Relaxed surfaces of Ca3SbN (P63/mmc)

Miller indices refer to the conventional cell with roughly a = 6.8 Å, c = 11.5 Å. A slab's termination, or an adsorbate's site, needn't be the most stable one. Unless it was free, the lattice is the bulk crystal's, which may come from another functional.

A (10-10) slab (24 Ca, 8 N and 8 Sb atoms), relaxed in r2SCAN+rVV10:
40
Lattice="6.8385 0 0 0 11.4042 0 0 0 26.8647" pbc="T T F"
Sb 0 5.93 7.723
Ca 3.419 5.364 7.762
Ca 1.848 8.419 8.673
Ca 4.991 8.419 8.673
N 3.419 6.929 9.461
N 3.419 9.966 9.53
Ca 0 3.089 9.561
Sb 3.419 2.899 9.675
Ca 1.835 0.097 10.376
Ca 5.004 0.097 10.376
Ca 1.696 5.736 10.614
Ca 5.143 5.736 10.614
N 0 1.306 11.254
Ca 3.419 8.609 11.354
Sb 0 8.605 11.46
N 0 4.407 11.56
Ca 1.563 2.829 12.324
Ca 5.275 2.829 12.324
Ca 0 11.325 13.266
Sb 3.419 0.044 13.357
Sb 3.419 5.746 13.508
Ca 0 5.623 13.598
Ca 1.563 8.531 14.541
Ca 5.275 8.531 14.541
N 0 10.109 15.305
Sb 0 2.903 15.405
Ca 3.419 2.907 15.511
N 0 7.008 15.611
Ca 1.696 0.034 16.251
Ca 5.143 0.034 16.251
Ca 1.835 5.8 16.489
Ca 5.004 5.8 16.489
Sb 3.419 8.601 17.19
N 3.419 4.264 17.335
Ca 0 8.791 17.304
N 3.419 1.227 17.403
Ca 1.848 2.717 18.191
Ca 4.991 2.717 18.191
Sb 0 0.228 19.142
Ca 3.419 11.066 19.102

A (10-10) slab (24 Ca, 8 N and 8 Sb atoms), relaxed in r2SCAN+rVV10 with the first 12 atoms held:
40
Lattice="6.8385 0 0 0 11.4042 0 0 0 25.7955" pbc="T T F"
Ca 3.419 8.553 11.294
N 0 1.317 11.458
N 0 4.385 11.458
Sb 0 8.553 11.458
Ca 1.567 2.851 12.363
Ca 5.271 2.851 12.363
Ca 0 0 13.432
Sb 3.419 0 13.432
Ca 0 5.702 13.432
Sb 3.419 5.702 13.432
Ca 1.567 8.553 14.502
Ca 5.271 8.553 14.502
Ca 3.419 0.261 7.685
Ca 3.419 5.441 7.685
Sb 0 5.861 7.692
Sb 0 11.245 7.692
Ca 1.754 8.553 8.555
Ca 5.085 8.553 8.555
Ca 0 2.851 9.437
N 3.419 6.997 9.403
N 3.419 10.109 9.403
Sb 3.419 2.851 9.668
Ca 1.675 0.009 10.452
Ca 5.164 0.009 10.452
Ca 1.675 5.693 10.452
Ca 5.164 5.693 10.452
Ca 3.419 2.851 15.433
Sb 0 2.851 15.538
N 0 6.995 15.516
N 0 10.111 15.516
Ca 1.839 5.783 16.361
Ca 5 5.783 16.361
Ca 1.839 11.323 16.361
Ca 5 11.323 16.361
Ca 0 8.553 17.218
Sb 3.419 8.553 17.211
N 3.419 1.384 17.275
N 3.419 4.318 17.275
Ca 1.93 2.851 18.122
Ca 4.909 2.851 18.122

A (11-20) slab (36 Ca, 12 N and 12 Sb atoms), relaxed in r2SCAN+rVV10:
60
Lattice="11.4042 0 0 0 11.8447 0 0 0 25.2778" pbc="T T F"
Ca 8.603 1.028 7.828
Ca 2.901 10.817 7.828
Ca 5.281 3.206 7.896
Ca 10.983 8.639 7.896
N 6.902 2.048 8.938
N 1.2 9.796 8.938
Ca 8.642 3.866 9.228
Ca 2.94 7.978 9.228
Sb 2.91 1.781 9.322
N 9.986 1.918 9.318
Sb 5.721 5.851 9.347
Sb 0.019 5.994 9.347
N 4.284 9.926 9.318
Sb 8.612 10.064 9.322
Ca 0.036 0.075 9.381
Ca 5.738 11.769 9.381
Ca 0.092 3.072 10.774
Ca 5.795 8.773 10.774
Ca 8.625 1.102 10.904
Ca 2.923 10.743 10.904
Ca 5.749 2.967 11.004
Ca 2.907 4.836 11.018
Ca 8.61 7.009 11.018
Ca 0.047 8.878 11.004
Sb 5.798 0.006 12.639
Ca 2.844 2.133 12.639
N 1.351 3.935 12.639
N 4.424 3.907 12.639
Sb 8.583 3.922 12.639
Ca 0.045 5.918 12.639
Ca 5.747 5.927 12.639
Sb 2.881 7.923 12.639
N 7.053 7.91 12.639
N 10.126 7.937 12.639
Ca 8.546 9.711 12.639
Sb 0.096 11.839 12.639
Ca 5.749 2.967 14.274
Ca 2.907 4.836 14.26
Ca 8.61 7.009 14.26
Ca 0.047 8.878 14.274
Ca 8.625 1.102 14.374
Ca 2.923 10.743 14.374
Ca 0.092 3.072 14.504
Ca 5.795 8.773 14.504
Ca 0.036 0.075 15.896
Sb 5.721 5.851 15.931
Sb 0.019 5.994 15.931
Ca 5.738 11.769 15.896
Sb 2.91 1.781 15.956
N 9.986 1.918 15.96
N 4.284 9.926 15.96
Sb 8.612 10.064 15.956
Ca 8.642 3.866 16.05
Ca 2.94 7.978 16.05
N 6.902 2.048 16.34
N 1.2 9.796 16.34
Ca 8.603 1.028 17.45
Ca 5.281 3.206 17.382
Ca 10.983 8.639 17.382
Ca 2.901 10.817 17.45

A (10-12) slab (36 Ca, 12 N and 12 Sb atoms), relaxed in r2SCAN+rVV10:
60
Lattice="6.8385 0 0 0 16.4424 0 0 0 27.3429" pbc="T T F"
Ca 5.737 5.93 7.529
N 6.638 7.798 7.822
Ca 2.171 14.429 7.906
Ca 1.516 9.157 8.25
Ca 5.185 9.382 8.437
Ca 0.017 0.523 8.971
Sb 3.342 0.641 8.977
N 0.334 14.544 9.109
Sb 3.47 12.039 9.493
Ca 3.18 3.842 9.63
Ca 0.081 12.251 9.605
Sb 6.724 4.026 9.79
N 0.05 9.86 9.938
Sb 3.443 7.282 10.194
Ca 0.03 7.388 10.17
Ca 5.265 14.898 10.531
Ca 1.543 15.056 11.036
N 6.696 0.204 11.334
Ca 4.934 1.746 11.547
Ca 1.803 10.012 11.541
Ca 1.516 1.854 11.727
Ca 5.223 10.076 11.677
N 3.29 3.457 11.879
Ca 4.934 5.113 12.307
Ca 1.786 5.191 12.436
Sb 6.785 12.739 12.917
Ca 3.402 12.626 13.082
N 3.439 10.243 13.223
Sb 0.035 7.91 13.671
Ca 3.475 7.91 13.671
Sb 3.275 16.131 13.671
Ca 6.539 16.131 13.671
N 3.439 5.576 14.12
Ca 3.402 3.194 14.261
Sb 6.785 3.081 14.426
Ca 1.786 10.629 14.907
Ca 4.934 10.706 15.036
N 3.29 12.363 15.464
Ca 1.516 13.965 15.616
Ca 5.223 5.743 15.665
Ca 1.803 5.808 15.802
Ca 4.934 14.074 15.796
N 6.696 15.616 16.009
Ca 1.543 0.764 16.307
Ca 5.265 0.921 16.812
Sb 3.443 8.537 17.148
Ca 0.03 8.431 17.173
N 0.05 5.959 17.405
Sb 6.724 11.793 17.553
Ca 0.081 3.569 17.738
Ca 3.18 11.978 17.713
Sb 3.47 3.781 17.85
N 0.334 1.275 18.234
Sb 3.342 15.179 18.366
Ca 0.017 15.296 18.372
Ca 5.185 6.437 18.906
Ca 1.516 6.662 19.093
Ca 2.171 1.39 19.437
N 6.638 8.021 19.521
Ca 5.737 9.889 19.814

A (21-30) slab (60 Ca, 20 N and 20 Sb atoms), relaxed in r2SCAN+rVV10 with the first 43 atoms held:
100
Lattice="11.4042 0 0 0 18.0931 0 0 0 27.9534" pbc="T T F"
N 1.317 16.801 11.863
N 4.385 16.801 11.863
Sb 8.553 16.801 11.863
Ca 8.553 7.862 11.987
Ca 2.851 15.024 12.205
Ca 2.851 5.762 12.391
Ca 0 3.877 12.609
Ca 5.702 3.877 12.609
Sb 0 12.924 12.609
Sb 5.702 12.924 12.609
Ca 8.553 1.992 12.827
Ca 8.553 10.824 13.013
Ca 2.851 17.986 13.231
Sb 2.851 9.047 13.355
N 7.019 9.047 13.355
N 10.087 9.047 13.355
Ca 0 7.108 13.728
Ca 5.702 7.108 13.728
Ca 0 16.155 13.728
Ca 5.702 16.155 13.728
N 1.317 5.169 14.101
N 4.385 5.169 14.101
Sb 8.553 5.169 14.101
Ca 8.553 14.324 14.225
Ca 2.851 3.392 14.443
Ca 2.851 12.224 14.629
Sb 0 1.292 14.847
Sb 5.702 1.292 14.847
Ca 0 10.339 14.847
Ca 5.702 10.339 14.847
Ca 8.553 8.454 15.065
Ca 8.553 17.286 15.251
Ca 2.851 6.354 15.469
Sb 2.851 15.508 15.593
N 7.019 15.508 15.593
N 10.087 15.508 15.593
Ca 0 4.523 15.966
Ca 5.702 4.523 15.966
Ca 0 13.57 15.966
Ca 5.702 13.57 15.966
N 1.317 11.631 16.34
N 4.385 11.631 16.34
Sb 8.553 11.631 16.34
Ca 8.553 13.031 7.733
Ca 2.851 10.989 7.987
Ca 6.036 8.859 8.546
Ca 11.07 8.859 8.546
Ca 8.553 15.868 8.732
N 7.075 14.179 8.994
N 10.031 14.179 8.994
Sb 2.851 14.074 9.076
N 1.257 10.241 9.435
N 4.445 10.241 9.435
Ca 0.046 12.363 9.367
Ca 5.656 12.363 9.367
Sb 8.553 10.479 9.587
Ca 8.553 1.504 9.882
Ca 2.851 8.373 10.017
Ca 2.851 17.448 10.236
Ca 0.079 15.386 10.407
Ca 5.623 15.386 10.407
Sb 0.005 6.578 10.494
Sb 5.697 6.578 10.494
Ca 8.553 4.416 10.822
Ca 8.553 13.597 10.755
Ca 2.851 11.453 11.029
N 7.087 2.536 11.189
N 10.019 2.536 11.189
Sb 2.851 2.437 11.329
Ca 0.092 0.816 11.603
Ca 5.61 0.816 11.603
Ca 0.038 9.657 11.612
Ca 5.664 9.657 11.612
Ca 8.553 2.674 16.302
Ca 2.851 9.726 16.612
Ca 2.851 0.518 16.833
Sb 0.017 7.869 16.935
Sb 5.685 7.869 16.935
Ca 0.024 16.742 16.995
Ca 5.678 16.742 16.995
Ca 8.553 5.664 17.432
Ca 8.553 14.791 17.458
Sb 2.851 3.555 17.686
N 7.095 3.751 17.726
N 10.011 3.751 17.726
Ca 2.851 12.873 17.71
Ca 0.034 1.998 18.035
Ca 5.668 1.998 18.035
Ca 5.937 10.987 18.01
Ca 11.169 10.987 18.01
Sb 8.553 0.052 18.57
N 1.243 18.016 18.811
N 4.459 18.016 18.811
Ca 2.851 16.123 18.934
Sb 0.18 14.176 19.139
Sb 5.522 14.176 19.139
Ca 8.553 3.219 19.312
Ca 2.851 1.215 19.798
Ca 6.038 17.03 20.109
Ca 11.068 17.03 20.109
